Relaxed structures from a DFT study of an O vacancy holding one H in amorphous In-Ga-Zn oxide (In:Ga:Zn = 1:1:4)

They can include metastable forms and reference structures, such as a clean host or a free molecule. Learned potentials proposed many of the starting structures, and made any amorphous part.

A periodic cell (Ga12HIn12O83Zn48, charge +1), relaxed in r2SCAN:
156
Lattice="12.4919 0 0 0 12.4919 0 0 0 12.4919" pbc="T T T"
Zn 0.58 7.012 0.093
Ga 2.57 2.096 0.164
O 2.906 4.625 0.205
Zn 5.405 10.858 0.244
O 1.98 0.346 0.286
O 9.602 5.946 0.321
In 7.412 6.324 0.384
Zn 3.828 6.392 0.404
O 5.374 7.486 0.383
O 5.699 0.298 0.48
O 6.344 4.534 0.565
O 11.301 0.903 0.797
O 8.482 2.152 0.889
O 9.637 9.051 0.925
O 8.451 11.808 1.048
Zn 11.615 9.636 1.357
Zn 2.759 11.338 1.369
Zn 0.417 0.271 1.561
Ga 7.381 3.396 1.558
O 3.477 2.43 1.82
O 0.847 10.824 1.81
In 9.673 0.782 2.026
Ga 3.111 4.239 1.987
O 0.235 6.713 2.017
Zn 5.064 1.081 2.11
Zn 10.189 5.307 2.054
Zn 5.528 8.32 2.127
O 5.666 10.265 2.114
O 7.32 7.397 2.167
O 3.792 5.969 2.389
Ga 8.886 8.348 2.459
Zn 7.407 11.138 2.504
O 8.346 4.494 2.648
H 6.125 2.678 2.699
O 3.589 12.399 2.801
O 0.757 1.479 3.132
O 9.764 6.912 3.131
O 10.737 11.858 3.127
O 1.772 4.391 3.242
In 1.906 6.649 3.203
O 11.597 9.184 3.273
Zn 0.14 3.296 3.502
O 11.03 4.311 3.526
O 2.165 8.726 3.462
O 8.386 9.77 3.542
Ga 0.809 9.928 3.456
O 6.489 0.057 3.617
Zn 11.574 7.239 3.585
Zn 2.656 1.411 3.706
Zn 7.747 6.021 3.702
Zn 4.881 11.233 3.651
O 9.013 1.713 3.789
Zn 12.139 0.193 4.114
Zn 9.29 3.556 4.146
O 5.057 8.273 4.056
Zn 4.745 6.359 4.186
Zn 10.186 10.364 4.155
Ga 5.745 3.326 4.412
O 6.075 5.074 4.384
O 3.985 2.865 4.695
Zn 6.815 8.958 4.699
Ga 7.677 0.894 4.788
O 0.681 11.086 4.838
O 2.932 6.289 5.024
O 7.673 7.349 5.045
Zn 3.411 8.899 4.958
Zn 2.425 4.247 5.163
O 3.936 10.815 5.299
O 6.919 2.447 5.493
O 0.43 3.666 5.536
O 11.739 6.943 5.514
O 2.277 1.072 5.711
O 9.127 4.772 5.749
O 11.7 0.677 5.896
In 11.241 4.898 5.941
Zn 2.22 11.629 5.904
O 6.806 10.326 5.994
O 8.7 0.043 6.083
O 10.415 9.957 6.078
Zn 3.913 1.802 6.402
Zn 0.628 1.924 6.386
Ga 10.97 8.226 6.631
O 2.546 8.457 6.612
Ga 5.268 11.024 6.599
Zn 11.882 11.221 6.652
In 7.943 6.411 6.76
Zn 8.545 10.698 6.773
O 5.215 0.356 6.877
Ga 10.129 0.929 6.865
Ga 2.771 6.618 6.931
Zn 8.11 3.359 6.956
O 2.772 4.66 7.041
O 10.057 2.713 7.207
O 9.598 7.44 7.539
O 1.165 11.226 7.552
O 6.876 4.817 7.663
Zn 4.848 4.592 7.917
O 4.384 6.568 7.878
O 11.924 4.947 8.044
O 4.517 2.614 8.147
O 12.024 8.579 8.137
O 4.612 10.178 8.1
Zn 1.281 4.167 8.155
In 1.546 9.223 8.24
O 10.861 12.293 8.172
Ga 5.944 1.358 8.277
O 7.624 1.968 8.298
O 0.583 2.199 8.357
O 7.061 7.585 8.437
Zn 5.211 8.316 8.386
Zn 11.282 3.119 8.654
O 1.713 6.969 8.691
O 8.328 10.414 8.679
Zn 0.638 0.22 8.797
Zn 3.898 11.666 8.993
In 12.111 6.708 9.247
In 8.893 8.46 9.336
O 5.606 0.031 9.598
O 2.621 0.41 9.559
Zn 3.023 2.428 9.569
In 7.053 5.764 9.63
Zn 9.842 11.614 9.604
O 2.333 4.307 9.796
In 3.346 6.276 9.928
Zn 7.157 11.381 9.926
O 5.139 5.093 10.149
In 8.472 2.418 10.172
O 8.596 4.53 10.217
O 10.28 7.132 10.23
O 4.375 8.198 10.186
O 1.524 9.917 10.236
O 10.599 2.758 10.423
O 8.557 0.243 10.641
O 12.452 12.153 10.617
O 10.068 10.017 10.729
Zn 12.077 10.105 10.847
O 7.565 7.331 11.047
Zn 10.215 5.16 11.064
Zn 1.97 11.774 11.106
Zn 5.205 0.981 11.233
O 6.655 2.319 11.185
O 12.274 5.681 11.192
Zn 5.959 8.477 11.264
Zn 2.918 8.984 11.319
In 11.858 1.5 11.448
O 3.868 2.337 11.368
Zn 5.332 3.748 11.537
Zn 1.298 4.499 11.462
O 6.842 10.226 11.514
O 2.385 7.164 11.785
O 0.939 2.716 12.053
Zn 10.33 7.75 12.081
O 12.114 8.697 12.248
Zn 8.791 10.415 12.22
O 3.522 10.578 12.237
Zn 7.592 0.723 12.371

A periodic cell (Ga12HIn12O83Zn48, charge +1), relaxed in HSE06:
156
Lattice="12.4919 0 0 0 12.4919 0 0 0 12.4919" pbc="T T T"
Zn 0.586 7.029 0.094
Ga 2.562 2.116 0.151
O 2.871 4.633 0.212
Zn 5.4 10.865 0.249
O 1.982 0.365 0.292
O 9.582 5.967 0.32
In 7.399 6.331 0.39
Zn 3.812 6.403 0.41
O 5.372 7.483 0.394
O 5.702 0.304 0.469
O 6.368 4.534 0.559
O 11.3 0.911 0.798
O 8.487 2.146 0.904
O 9.63 9.059 0.928
O 8.457 11.809 1.06
Zn 11.61 9.647 1.362
Zn 2.747 11.348 1.367
Zn 0.42 0.29 1.565
Ga 7.396 3.399 1.554
O 3.46 2.449 1.807
O 0.845 10.836 1.821
In 9.679 0.777 2.026
Ga 3.088 4.25 1.985
O 0.264 6.725 2.028
Zn 5.032 1.1 2.072
Zn 10.168 5.31 2.052
Zn 5.533 8.333 2.133
O 5.663 10.274 2.117
O 7.321 7.395 2.165
O 3.774 5.973 2.385
Ga 8.885 8.343 2.452
Zn 7.41 11.134 2.514
H 6.121 2.667 2.686
O 8.347 4.486 2.656
O 3.593 12.414 2.796
O 0.745 1.482 3.144
O 9.761 6.916 3.126
O 10.734 11.862 3.13
In 1.919 6.661 3.211
O 1.774 4.401 3.254
O 11.601 9.185 3.27
Zn 0.143 3.311 3.505
O 11.031 4.316 3.514
O 2.155 8.729 3.476
O 8.389 9.753 3.541
Ga 0.806 9.932 3.457
O 6.511 0.048 3.635
Zn 11.57 7.241 3.575
Zn 2.644 1.409 3.71
Zn 7.729 6.016 3.695
Zn 4.891 11.268 3.655
O 9.031 1.708 3.786
Zn 12.131 0.188 4.129
Zn 9.31 3.554 4.146
O 5.06 8.269 4.061
Zn 4.74 6.359 4.185
Zn 10.188 10.358 4.15
O 6.056 5.058 4.346
Ga 5.747 3.315 4.407
O 3.993 2.858 4.697
Zn 6.828 8.938 4.71
Ga 7.696 0.898 4.783
O 0.678 11.082 4.838
O 2.93 6.298 5.027
Zn 3.412 8.903 4.962
O 7.648 7.314 5.062
Zn 2.424 4.256 5.166
O 3.939 10.818 5.298
O 6.929 2.446 5.479
O 0.416 3.676 5.542
O 11.732 6.944 5.51
O 2.274 1.073 5.714
O 9.157 4.765 5.767
O 11.697 0.672 5.909
In 11.252 4.915 5.946
Zn 2.213 11.629 5.902
O 6.805 10.315 5.997
O 8.7 0.044 6.086
O 10.421 9.951 6.076
Zn 3.917 1.793 6.397
Zn 0.622 1.928 6.381
Ga 10.973 8.225 6.627
O 2.559 8.454 6.629
Ga 5.27 11.013 6.595
Zn 11.88 11.222 6.665
In 7.967 6.398 6.767
Zn 8.541 10.701 6.777
O 5.198 0.34 6.897
Ga 10.128 0.914 6.875
Ga 2.776 6.618 6.936
Zn 8.113 3.35 6.962
O 2.764 4.67 7.038
O 10.044 2.688 7.223
O 9.594 7.455 7.528
O 1.168 11.214 7.555
O 6.89 4.823 7.662
Zn 4.86 4.593 7.93
O 4.382 6.56 7.884
O 11.918 4.949 8.049
O 4.518 2.612 8.145
O 12.033 8.554 8.127
O 4.628 10.173 8.097
Zn 1.28 4.175 8.156
In 1.536 9.213 8.233
O 10.846 12.269 8.17
Ga 5.937 1.353 8.278
O 7.607 1.968 8.308
O 0.594 2.2 8.35
O 7.077 7.565 8.446
Zn 5.22 8.305 8.389
Zn 11.285 3.106 8.648
O 1.712 6.964 8.693
O 8.32 10.398 8.684
Zn 0.668 0.217 8.806
Zn 3.92 11.669 8.987
In 12.116 6.702 9.246
In 8.893 8.455 9.319
O 5.61 0.038 9.605
O 2.634 0.404 9.567
Zn 3.03 2.433 9.572
In 7.064 5.753 9.63
Zn 9.825 11.605 9.606
O 2.338 4.32 9.793
In 3.347 6.279 9.919
Zn 7.15 11.369 9.936
O 5.149 5.101 10.144
In 8.474 2.407 10.162
O 8.608 4.517 10.192
O 10.281 7.149 10.214
O 4.382 8.185 10.185
O 1.525 9.911 10.216
O 10.587 2.686 10.397
O 8.541 0.231 10.643
O 12.463 12.158 10.622
O 10.066 10.011 10.73
Zn 12.081 10.108 10.844
Zn 10.183 5.211 11.063
O 7.56 7.303 11.051
Zn 1.977 11.78 11.114
Zn 5.216 1.002 11.23
O 6.675 2.325 11.188
O 12.266 5.7 11.186
Zn 5.963 8.457 11.27
Zn 2.922 8.989 11.298
O 3.873 2.352 11.37
Zn 1.283 4.5 11.448
In 11.852 1.489 11.452
Zn 5.355 3.753 11.526
O 6.831 10.215 11.52
O 2.391 7.166 11.774
O 0.932 2.708 12.02
Zn 10.323 7.78 12.066
Zn 8.779 10.417 12.221
O 3.513 10.584 12.235
O 12.111 8.709 12.255
Zn 7.602 0.723 12.381

A periodic cell (Ga12HIn12O83Zn48, charge -1), relaxed in r2SCAN:
156
Lattice="12.4919 0 0 0 12.4919 0 0 0 12.4919" pbc="T T T"
Zn 0.591 7.022 0.092
Ga 2.552 2.169 0.154
O 2.896 4.552 0.211
Zn 5.406 10.809 0.226
O 2.011 0.379 0.266
O 9.633 6.019 0.344
Zn 3.86 6.335 0.301
In 7.416 6.271 0.314
O 5.387 7.477 0.323
O 5.658 0.239 0.423
O 6.402 4.493 0.564
O 11.32 0.816 0.76
O 8.563 2.15 0.778
O 9.633 9.056 0.936
O 8.43 11.778 1.073
Zn 11.593 9.676 1.346
Zn 2.784 11.361 1.352
Zn 0.463 0.288 1.541
Ga 7.36 3.288 1.58
O 3.452 2.443 1.81
O 0.861 10.829 1.79
In 9.678 0.776 1.985
Zn 5.039 1.16 2.01
Ga 3.198 4.263 2.019
O 0.229 6.708 2.004
Zn 10.174 5.309 2.076
O 7.319 7.338 2.119
Zn 5.518 8.297 2.062
O 5.699 10.241 2.083
O 3.744 6.055 2.285
H 6.246 2.341 2.351
Ga 8.883 8.273 2.43
O 8.415 4.413 2.59
Zn 7.445 11.074 2.557
O 3.627 12.414 2.768
O 0.774 1.452 3.133
O 10.731 11.82 3.091
O 1.794 4.408 3.226
In 1.917 6.647 3.187
O 9.73 6.889 3.226
O 11.6 9.169 3.249
Ga 0.81 9.922 3.428
Zn 0.167 3.285 3.472
O 11.055 4.307 3.53
O 2.155 8.721 3.45
Zn 7.562 5.855 3.564
Zn 11.574 7.224 3.557
O 8.382 9.644 3.588
Zn 4.911 11.246 3.613
Zn 2.69 1.409 3.727
O 5.853 4.787 3.692
O 6.563 12.417 3.713
O 9.052 1.682 3.766
O 5.04 8.274 3.967
Zn 12.129 0.165 4.089
Zn 4.827 6.33 4.107
Zn 10.181 10.335 4.129
Zn 9.273 3.538 4.157
O 3.879 2.779 4.695
Zn 6.819 8.817 4.695
Ga 7.666 0.942 4.78
O 0.684 11.063 4.821
Zn 3.434 8.855 4.926
O 3.02 6.305 4.977
O 7.161 6.99 5.045
Ga 5.548 3.683 5.118
Zn 2.432 4.197 5.139
O 3.966 10.782 5.263
O 7.036 2.549 5.454
O 0.414 3.587 5.495
O 11.785 6.944 5.496
O 9.188 4.78 5.75
O 2.256 0.98 5.766
O 11.682 0.628 5.877
In 11.29 4.881 5.889
Zn 2.242 11.55 5.892
O 10.441 9.959 6.049
O 6.82 10.142 6.049
O 8.675 0.027 6.081
Zn 3.894 1.75 6.415
Zn 0.622 1.872 6.375
Ga 11.022 8.236 6.603
O 2.552 8.44 6.592
Ga 5.315 11.001 6.55
Zn 11.9 11.206 6.644
In 8.017 6.382 6.739
O 5.308 0.338 6.813
Zn 8.546 10.676 6.753
Ga 10.118 0.88 6.857
Ga 2.76 6.602 6.883
Zn 8.159 3.306 6.984
O 2.57 4.724 6.991
O 10.067 2.667 7.175
Zn 4.993 4.626 7.297
O 9.563 7.553 7.448
O 1.173 11.185 7.549
O 7.049 4.806 7.756
O 4.391 6.491 7.849
O 11.885 4.936 8.036
O 4.599 10.161 8.037
O 12.044 8.564 8.121
O 4.508 2.563 8.153
Zn 1.238 4.113 8.183
In 1.573 9.194 8.248
O 10.861 12.26 8.17
Ga 5.952 1.349 8.267
O 0.545 2.17 8.348
Zn 5.216 8.294 8.329
O 7.644 1.937 8.355
O 7.054 7.565 8.412
Zn 11.248 3.099 8.633
O 1.726 6.989 8.707
O 8.339 10.417 8.672
Zn 0.675 0.199 8.79
Zn 3.893 11.633 8.953
In 12.138 6.691 9.241
In 8.863 8.453 9.322
O 2.635 0.384 9.548
Zn 3.089 2.446 9.544
In 7.024 5.752 9.65
Zn 9.836 11.605 9.61
O 5.596 12.484 9.563
O 2.325 4.293 9.795
In 3.393 6.219 9.85
Zn 7.159 11.381 9.919
O 4.363 8.211 10.121
O 10.287 7.131 10.18
O 1.526 9.906 10.235
In 8.453 2.415 10.254
O 10.583 2.723 10.397
O 8.547 4.531 10.394
O 5.177 5.282 10.476
O 12.472 12.14 10.605
O 8.554 0.206 10.674
O 10.071 10.003 10.741
Zn 12.087 10.114 10.844
O 7.613 7.369 11.019
Zn 10.215 5.191 11.093
Zn 2 11.767 11.108
Zn 5.158 0.936 11.192
O 6.608 2.268 11.182
O 12.26 5.681 11.192
Zn 5.955 8.45 11.203
Zn 2.918 8.943 11.297
In 11.85 1.482 11.426
O 3.863 2.33 11.358
Zn 1.3 4.516 11.465
O 6.842 10.202 11.484
Zn 5.339 3.721 11.582
O 2.38 7.121 11.746
O 0.894 2.728 12.046
Zn 10.328 7.789 12.039
O 12.116 8.709 12.248
Zn 8.767 10.412 12.214
O 3.506 10.546 12.226
Zn 7.551 0.699 12.403

A periodic cell (Ga12HIn12O83Zn48, charge -1), relaxed in HSE06:
156
Lattice="12.4919 0 0 0 12.4919 0 0 0 12.4919" pbc="T T T"
Ga 2.543 2.188 0.133
Zn 0.599 7.041 0.093
O 2.86 4.555 0.213
Zn 5.401 10.821 0.233
O 2.007 0.397 0.271
O 9.615 6.04 0.34
Zn 3.85 6.342 0.303
In 7.406 6.283 0.328
O 5.392 7.472 0.338
O 5.66 0.249 0.41
O 6.43 4.496 0.551
O 11.318 0.848 0.775
O 8.556 2.141 0.814
O 9.626 9.066 0.943
O 8.435 11.781 1.085
Zn 11.587 9.686 1.356
Zn 2.773 11.373 1.351
Zn 0.463 0.307 1.546
Ga 7.359 3.293 1.589
O 3.431 2.459 1.79
O 0.859 10.843 1.802
In 9.678 0.77 1.994
Zn 5.005 1.189 1.967
Ga 3.166 4.269 2.011
O 0.263 6.723 2.015
Zn 10.154 5.309 2.067
O 7.326 7.338 2.124
Zn 5.528 8.309 2.071
O 5.694 10.25 2.088
O 3.734 6.047 2.276
H 6.237 2.347 2.359
Ga 8.887 8.27 2.429
O 8.415 4.407 2.601
Zn 7.448 11.067 2.566
O 3.633 12.431 2.762
O 0.765 1.452 3.147
O 10.732 11.819 3.09
O 1.793 4.423 3.238
In 1.938 6.661 3.185
O 9.744 6.892 3.208
O 11.611 9.168 3.251
O 2.157 8.729 3.448
Ga 0.813 9.924 3.429
Zn 0.17 3.295 3.473
O 11.059 4.309 3.502
Zn 7.55 5.848 3.564
Zn 11.579 7.223 3.55
O 8.389 9.632 3.588
Zn 4.921 11.283 3.617
Zn 2.68 1.405 3.737
O 5.851 4.774 3.665
O 6.591 12.396 3.74
O 9.072 1.672 3.776
O 5.057 8.253 3.977
Zn 12.125 0.156 4.103
Zn 9.306 3.534 4.148
Zn 4.824 6.311 4.099
Zn 10.188 10.327 4.128
O 3.869 2.778 4.694
Zn 6.834 8.793 4.708
Ga 7.681 0.944 4.782
O 0.683 11.055 4.822
Zn 3.438 8.846 4.921
O 3.028 6.332 4.967
Ga 5.545 3.688 5.107
Zn 2.439 4.206 5.139
O 7.198 6.972 5.062
O 3.967 10.773 5.255
O 7.03 2.539 5.444
O 0.383 3.58 5.492
O 11.775 6.94 5.497
O 2.254 0.973 5.77
O 9.224 4.769 5.758
O 11.677 0.617 5.889
In 11.306 4.892 5.899
Zn 2.236 11.545 5.891
O 10.447 9.948 6.048
O 8.672 0.021 6.087
O 6.815 10.118 6.062
Zn 3.896 1.749 6.411
Zn 0.614 1.868 6.369
Ga 5.31 10.979 6.544
Ga 11.022 8.233 6.602
O 2.533 8.444 6.594
In 8.056 6.366 6.742
Zn 11.896 11.204 6.66
O 5.291 0.308 6.823
Zn 8.536 10.674 6.762
Ga 10.115 0.861 6.865
Ga 2.746 6.616 6.876
Zn 8.149 3.288 6.979
O 2.468 4.78 6.965
O 10.045 2.636 7.192
Zn 5.073 4.711 7.237
O 9.562 7.561 7.446
O 1.174 11.175 7.556
O 7.1 4.822 7.772
O 4.377 6.5 7.842
O 4.595 10.15 8.031
O 11.861 4.939 8.053
O 12.048 8.542 8.114
O 4.493 2.523 8.152
Zn 1.217 4.121 8.196
In 1.56 9.188 8.247
O 10.843 12.233 8.169
Ga 5.937 1.333 8.258
O 0.551 2.168 8.339
Zn 5.227 8.289 8.335
O 7.617 1.931 8.358
O 7.067 7.547 8.427
Zn 11.244 3.079 8.627
O 1.724 7.006 8.733
O 8.332 10.396 8.683
Zn 0.704 0.197 8.804
Zn 3.912 11.637 8.945
In 12.143 6.69 9.243
In 8.859 8.444 9.312
Zn 3.101 2.456 9.543
O 2.644 0.37 9.563
Zn 9.819 11.594 9.614
O 5.601 12.48 9.568
In 7.042 5.744 9.66
O 2.33 4.307 9.787
In 3.398 6.22 9.837
Zn 7.153 11.367 9.933
O 4.373 8.198 10.124
In 8.45 2.401 10.229
O 10.292 7.152 10.17
O 1.526 9.902 10.223
O 10.566 2.64 10.37
O 8.568 4.514 10.364
O 5.186 5.292 10.461
O 12.475 12.144 10.615
O 8.537 0.194 10.677
O 10.07 9.999 10.75
Zn 12.09 10.117 10.846
O 7.618 7.347 11.029
Zn 10.188 5.242 11.09
Zn 2.004 11.77 11.119
Zn 5.172 0.959 11.182
O 6.63 2.276 11.183
O 12.254 5.7 11.188
Zn 5.961 8.429 11.213
Zn 2.922 8.947 11.278
In 11.842 1.47 11.435
O 3.871 2.345 11.357
Zn 1.287 4.518 11.446
O 6.832 10.19 11.494
Zn 5.364 3.731 11.566
O 2.388 7.126 11.743
O 0.889 2.719 12.002
Zn 10.321 7.822 12.03
Zn 8.755 10.416 12.22
O 3.499 10.55 12.229
O 12.113 8.722 12.26
Zn 7.561 0.706 12.412

A periodic cell (Ga12HIn12O83Zn48, charge +1), relaxed in r2SCAN:
156
Lattice="12.4919 0 0 0 12.4919 0 0 0 12.4919" pbc="T T T"
Ga 2.491 2.132 0.216
O 6.64 4.696 0.229
Zn 0.598 7.003 0.157
Zn 5.36 10.829 0.195
O 1.875 0.371 0.306
O 3.62 4.544 0.297
O 9.685 6.092 0.34
O 5.566 0.266 0.352
Zn 3.993 6.439 0.43
In 7.502 6.525 0.363
O 5.475 7.624 0.353
O 11.204 1.022 0.865
O 9.647 9.113 0.939
O 8.383 11.835 1.102
O 8.082 2.119 1.25
Zn 11.586 9.717 1.366
Zn 2.65 11.293 1.353
Zn 0.329 0.309 1.599
Ga 7.183 3.652 1.615
O 0.753 10.838 1.827
Zn 4.75 0.975 1.887
O 3.339 2.343 1.867
Zn 10.26 5.325 2.034
O 5.728 10.348 2.048
In 9.57 0.813 2.089
Ga 3.756 4.213 2.129
O 0.313 6.615 2.071
Zn 5.568 8.413 2.107
O 7.376 7.432 2.229
O 4.035 6.177 2.456
Ga 8.974 8.355 2.455
Zn 7.483 11.063 2.601
O 8.418 4.523 2.672
O 5.622 3.909 2.751
O 3.474 12.249 2.834
O 10.703 11.824 3.095
H 5.773 1.352 3.165
O 0.699 1.497 3.168
O 2.099 4.401 3.186
In 2.084 6.594 3.163
O 9.791 6.92 3.237
O 11.571 9.138 3.276
Zn 0.33 3.422 3.435
O 11.095 4.291 3.485
O 2.117 8.691 3.477
Ga 0.776 9.908 3.466
Zn 11.679 7.197 3.591
Zn 2.588 1.337 3.73
Zn 8.047 6.047 3.747
O 8.419 9.609 3.693
Zn 4.918 11.227 3.65
O 9.144 1.603 3.987
O 5.055 8.544 4.003
Zn 12.061 0.209 4.13
Ga 5.613 2.675 4.128
Zn 9.337 3.477 4.085
O 6.742 12 4.133
Zn 4.963 6.57 4.228
Zn 10.215 10.357 4.187
Zn 6.844 8.865 4.731
O 3.923 2.769 4.808
O 0.646 11.083 4.831
Ga 7.752 0.793 4.947
O 3.177 6.297 5.027
O 6.803 6.79 4.986
Zn 3.373 8.95 4.953
Zn 2.552 4.248 5.151
O 3.949 10.828 5.337
O 6.932 2.442 5.386
O 0.486 3.701 5.499
O 11.731 6.906 5.521
O 9.077 4.86 5.644
O 2.227 0.996 5.745
O 11.685 0.665 5.934
In 11.226 4.853 5.905
Zn 2.204 11.561 5.921
O 10.437 9.978 6.098
O 8.711 0.012 6.318
O 6.816 9.924 6.309
Zn 0.621 1.942 6.353
Zn 3.865 1.675 6.458
Ga 10.962 8.216 6.592
O 2.468 8.431 6.573
Ga 5.339 10.958 6.583
In 7.816 6.389 6.748
Zn 11.883 11.226 6.658
O 5.321 0.31 6.818
Zn 8.554 10.624 6.83
Zn 8.075 3.357 6.903
Ga 2.819 6.626 6.9
Ga 10.156 0.957 6.952
O 2.765 4.686 7.045
O 10.062 2.782 7.135
O 9.412 7.586 7.33
O 6.831 4.761 7.644
O 1.132 11.192 7.569
Zn 4.807 4.548 7.942
O 4.384 6.577 7.885
O 11.896 4.954 8.028
O 4.484 2.545 8.145
Zn 1.258 4.162 8.096
O 11.991 8.54 8.101
O 4.558 10.164 8.08
Ga 5.962 1.336 8.241
In 1.522 9.201 8.24
O 7.627 1.993 8.295
O 0.562 2.228 8.34
O 10.922 12.374 8.285
O 7.001 7.51 8.426
Zn 5.181 8.327 8.362
Zn 11.239 3.144 8.666
O 1.716 6.987 8.73
Zn 0.569 0.219 8.804
O 8.391 10.431 8.769
Zn 3.87 11.645 8.967
In 12.126 6.715 9.223
In 8.807 8.434 9.284
O 2.576 0.37 9.518
Zn 2.97 2.385 9.536
O 5.597 0.019 9.553
In 7.009 5.702 9.664
Zn 9.868 11.648 9.687
O 2.288 4.299 9.788
In 3.343 6.266 9.937
Zn 7.17 11.434 9.952
O 8.661 4.554 10.107
O 5.088 5.026 10.06
In 8.415 2.444 10.201
O 10.271 7.197 10.151
O 4.346 8.194 10.19
O 1.498 9.888 10.241
O 10.576 2.706 10.415
O 8.526 0.285 10.726
O 12.467 12.186 10.679
O 10.129 10.082 10.847
Zn 12.113 10.141 10.905
O 7.593 7.387 10.958
Zn 5.143 1.036 11.129
Zn 10.156 5.285 11.058
Zn 1.984 11.79 11.117
O 6.575 2.377 11.193
O 12.222 5.742 11.185
Zn 5.965 8.534 11.178
O 3.722 2.273 11.342
Zn 1.109 4.445 11.275
Zn 2.866 8.933 11.331
In 11.837 1.512 11.505
O 6.849 10.251 11.495
Zn 5.161 3.817 11.638
O 2.423 7.069 11.86
Zn 10.375 7.899 11.99
O 0.863 2.83 12.184
Zn 8.772 10.507 12.237
O 3.443 10.556 12.232
O 12.166 8.7 12.303
Zn 7.462 0.804 12.455

A periodic cell (Ga12HIn12O83Zn48, charge +1), relaxed in HSE06:
156
Lattice="12.4919 0 0 0 12.4919 0 0 0 12.4919" pbc="T T T"
Ga 2.486 2.145 0.212
O 6.667 4.703 0.232
Zn 0.606 7.016 0.155
Zn 5.359 10.842 0.206
O 1.879 0.385 0.314
O 3.655 4.543 0.312
O 9.664 6.131 0.329
O 5.568 0.276 0.358
Zn 3.994 6.442 0.44
In 7.492 6.537 0.351
O 5.481 7.625 0.361
O 11.203 1.016 0.86
O 9.646 9.132 0.944
O 8.38 11.85 1.124
O 8.107 2.131 1.25
Zn 11.588 9.723 1.37
Zn 2.644 11.299 1.351
Zn 0.333 0.321 1.601
Ga 7.197 3.653 1.61
O 0.757 10.843 1.837
Zn 4.738 0.985 1.887
O 3.329 2.35 1.864
Zn 10.234 5.327 2.014
In 9.58 0.812 2.087
Ga 3.768 4.212 2.135
O 0.357 6.627 2.079
Zn 5.578 8.417 2.116
O 5.72 10.349 2.057
O 7.386 7.434 2.215
Ga 8.978 8.357 2.442
O 4.047 6.176 2.469
Zn 7.474 11.059 2.611
O 5.631 3.882 2.739
O 8.416 4.524 2.677
O 3.478 12.252 2.833
O 10.7 11.83 3.1
H 5.778 1.329 3.18
O 0.688 1.5 3.176
O 2.113 4.41 3.192
In 2.11 6.599 3.168
O 9.797 6.925 3.217
O 11.579 9.138 3.273
Zn 0.334 3.436 3.429
O 11.099 4.299 3.452
O 2.112 8.688 3.496
Ga 0.777 9.907 3.467
Zn 11.683 7.195 3.571
Zn 2.58 1.335 3.723
Zn 8.05 6.064 3.72
O 8.423 9.601 3.684
Zn 4.916 11.236 3.659
O 9.15 1.605 3.972
O 5.067 8.539 4.019
Zn 12.058 0.204 4.141
Ga 5.62 2.665 4.125
Zn 9.36 3.482 4.076
O 6.743 12.014 4.134
Zn 4.967 6.577 4.246
Zn 10.218 10.349 4.179
Zn 6.857 8.858 4.744
O 3.939 2.777 4.812
O 0.643 11.076 4.831
Ga 7.77 0.793 4.936
O 3.179 6.307 5.035
O 6.823 6.78 4.989
Zn 3.372 8.947 4.965
Zn 2.56 4.253 5.147
O 3.948 10.824 5.345
O 6.94 2.43 5.377
O 0.463 3.711 5.494
O 11.722 6.909 5.51
O 2.226 1.004 5.739
O 9.11 4.846 5.655
O 11.684 0.658 5.944
In 11.237 4.875 5.904
Zn 2.194 11.57 5.919
O 10.436 9.968 6.095
O 8.713 0.012 6.314
Zn 0.612 1.947 6.341
O 6.824 9.941 6.303
Zn 3.873 1.672 6.448
Ga 10.95 8.21 6.582
O 2.481 8.426 6.6
Ga 5.338 10.949 6.585
In 7.829 6.348 6.735
Zn 11.88 11.22 6.666
O 5.295 0.296 6.848
Zn 8.556 10.632 6.847
Zn 8.072 3.327 6.911
Ga 2.812 6.621 6.908
Ga 10.159 0.937 6.962
O 2.742 4.693 7.037
O 10.04 2.749 7.154
O 9.4 7.57 7.306
O 6.834 4.748 7.636
O 1.133 11.178 7.569
O 4.366 6.556 7.896
Zn 4.803 4.543 7.95
O 11.88 4.958 8.027
O 4.478 2.543 8.146
Zn 1.244 4.166 8.094
O 11.991 8.514 8.08
O 4.582 10.156 8.084
In 1.502 9.19 8.238
Ga 5.945 1.33 8.254
O 7.603 1.987 8.316
O 0.559 2.229 8.328
O 10.915 12.343 8.282
O 6.994 7.471 8.401
Zn 5.169 8.306 8.363
Zn 11.231 3.133 8.658
O 1.703 6.981 8.739
Zn 0.585 0.216 8.804
O 8.396 10.396 8.789
Zn 3.896 11.644 8.966
In 12.116 6.714 9.213
In 8.767 8.393 9.241
O 2.589 0.363 9.513
Zn 2.971 2.385 9.54
O 5.601 0.024 9.571
In 6.999 5.681 9.651
Zn 9.865 11.638 9.699
O 2.274 4.303 9.787
In 3.33 6.262 9.937
Zn 7.171 11.426 9.969
O 8.653 4.547 10.097
O 5.083 5.032 10.06
O 10.261 7.232 10.128
In 8.411 2.436 10.2
O 4.347 8.177 10.19
O 1.503 9.883 10.223
O 10.561 2.655 10.397
O 8.515 0.279 10.73
O 12.49 12.211 10.681
O 7.576 7.364 10.934
O 10.164 10.125 10.898
Zn 12.138 10.164 10.92
Zn 5.151 1.056 11.143
Zn 10.11 5.347 11.052
Zn 1.999 11.809 11.12
O 6.589 2.385 11.205
Zn 1.054 4.434 11.24
O 12.2 5.76 11.166
Zn 5.964 8.525 11.184
O 3.716 2.277 11.344
Zn 2.87 8.936 11.315
In 11.826 1.509 11.509
O 6.841 10.244 11.506
Zn 5.173 3.829 11.643
O 2.433 7.064 11.857
Zn 10.37 7.966 11.957
O 0.855 2.826 12.166
Zn 8.77 10.533 12.25
O 3.44 10.563 12.228
O 12.175 8.708 12.31
Zn 7.465 0.815 12.472
